Relaxed structures from a DFT study of the aqueous cleavage of the Si-N bond of Si(OH)3-NHSiH3 (a cluster model of silicon nitride) by HF2⁻ with NH4⁺; 3 further explicit waters, its parts already together

They can include metastable forms and fragments. Learned potentials proposed many of the starting structures.

The reactants' complex (2 F, 18 H, 2 N, 6 O and 2 Si atoms, singlet), relaxed in B3LYP-D4 in a continuum of water:
30
pbc="F F F"
O -0.71 -0.354 -0.832
Si 0.784 -0.826 -1.341
O 1.612 0.509 -1.816
O 1.582 -1.605 -0.136
N 0.577 -1.869 -2.673
Si -0.903 -2.446 -3.368
F -0.033 -0.219 3.137
F 1.961 -0.047 2.034
N -0.718 2.326 0.178
O -1.722 -1.421 1.386
O -1.533 2.031 2.871
O 2.134 2.07 0.395
H -1.105 -0.814 -0.038
H 1.904 1.125 -1.102
H 1.786 -1.086 0.676
H 1.428 -2.194 -3.135
H -1.751 -3.136 -2.363
H -1.72 -1.35 -3.953
H -0.546 -3.402 -4.444
H 0.958 -0.124 2.602
H -1.115 2.284 1.145
H -1.163 3.076 -0.359
H -0.862 1.408 -0.289
H 0.305 2.487 0.244
H -1.122 -1.062 2.078
H -1.625 -2.384 1.439
H -2.461 1.782 2.998
H -1.022 1.209 3.047
H 2.183 1.382 1.099
H 2.9 2.649 0.521

The products' complex (2 F, 18 H, 2 N, 6 O and 2 Si atoms, singlet), relaxed in B3LYP-D4 in a continuum of water:
30
pbc="F F F"
O -1.676 -0.337 1.096
Si -1.665 1.218 0.616
O -2.533 1.462 -0.731
O -0.156 1.828 0.512
N 1.168 0.375 -1.33
Si 1.198 1.114 -2.913
F -2.369 2.061 1.789
F -0.757 -1.811 -0.738
N 0.588 -1.115 2.74
O -2.353 -0.608 -2.416
O 1.718 1.487 2.538
O 1.337 -2.73 0.546
H -1.341 -0.998 0.402
H -2.545 0.726 -1.408
H 0.419 1.358 -0.19
H 2.087 0.15 -0.942
H 2.153 2.246 -2.858
H 1.614 0.191 -4.002
H -0.165 1.61 -3.21
H 0.579 -0.466 -1.245
H 1.111 -0.213 2.791
H -0.378 -0.901 2.439
H 1.007 -1.737 2.01
H 0.587 -1.581 3.652
H -3.175 -1.112 -2.51
H -1.758 -1.174 -1.853
H 1.573 2.086 3.286
H 1.039 1.738 1.871
H 0.568 -2.423 -0.005
H 2.125 -2.445 0.06

An intermediate (2 F, 18 H, 2 N, 6 O and 2 Si atoms, singlet), relaxed in B3LYP-D4 in a continuum of water:
30
pbc="F F F"
O 1.664 -0.523 -0.736
Si 0.401 0.209 -1.522
O -0.025 -0.221 -3.079
O -0.567 1.226 -0.634
N -0.824 -1.371 -1.032
Si -2.454 -1.389 -1.796
F 1.375 1.485 -2.052
F 0.273 -0.495 2.822
N 2.048 1.11 1.69
O 1.266 -2.319 1.261
O -1.819 0.074 1.445
O 0.532 3.343 0.691
H 1.486 -1.269 -0.11
H 0.353 0.352 -3.762
H -1.102 0.842 0.109
H -0.916 -1.427 -0.012
H -3.374 -2.108 -0.885
H -2.914 -0.002 -1.984
H -2.344 -2.111 -3.078
H -0.319 -2.224 -1.301
H 1.354 0.517 2.231
H 2.903 1.258 2.232
H 2.261 0.61 0.811
H 1.615 2.025 1.445
H 0.623 -3.032 1.135
H 0.841 -1.686 1.907
H -1.043 -0.125 2.052
H -2.416 0.644 1.951
H 1.011 3.937 0.096
H 0.112 2.668 0.102

An intermediate (2 F, 18 H, 2 N, 6 O and 2 Si atoms, singlet), relaxed in B3LYP-D4 in a continuum of water:
30
pbc="F F F"
O 0.858 -0.826 -0.508
Si -0.818 -0.766 -0.609
O -0.728 -0.752 -2.412
O -1.5 0.763 -0.719
N -1.749 -2.224 -0.578
Si -2.332 -3.076 0.804
F -0.952 -0.703 1.166
F -0.102 1.196 -3.594
N 1.712 1.673 -1.486
O 0.667 3.221 0.633
O 2.208 -0.759 1.931
O 0.337 1.223 2.519
H 1.261 -0.867 0.39
H -0.401 0.303 -3.059
H -1.726 1.153 0.136
H -2.004 -2.621 -1.48
H -3.03 -4.29 0.3
H -1.253 -3.527 1.721
H -3.312 -2.308 1.618
H -0.241 -1.498 -2.79
H 1.144 1.763 -2.347
H 2.699 1.852 -1.695
H 1.372 2.335 -0.751
H 1.581 0.699 -1.132
H 0.545 2.559 1.355
H 1.244 3.902 1.009
H 1.721 0.008 2.303
H 3.106 -0.433 1.767
H -0.033 1.436 3.389
H -0.274 0.564 2.118
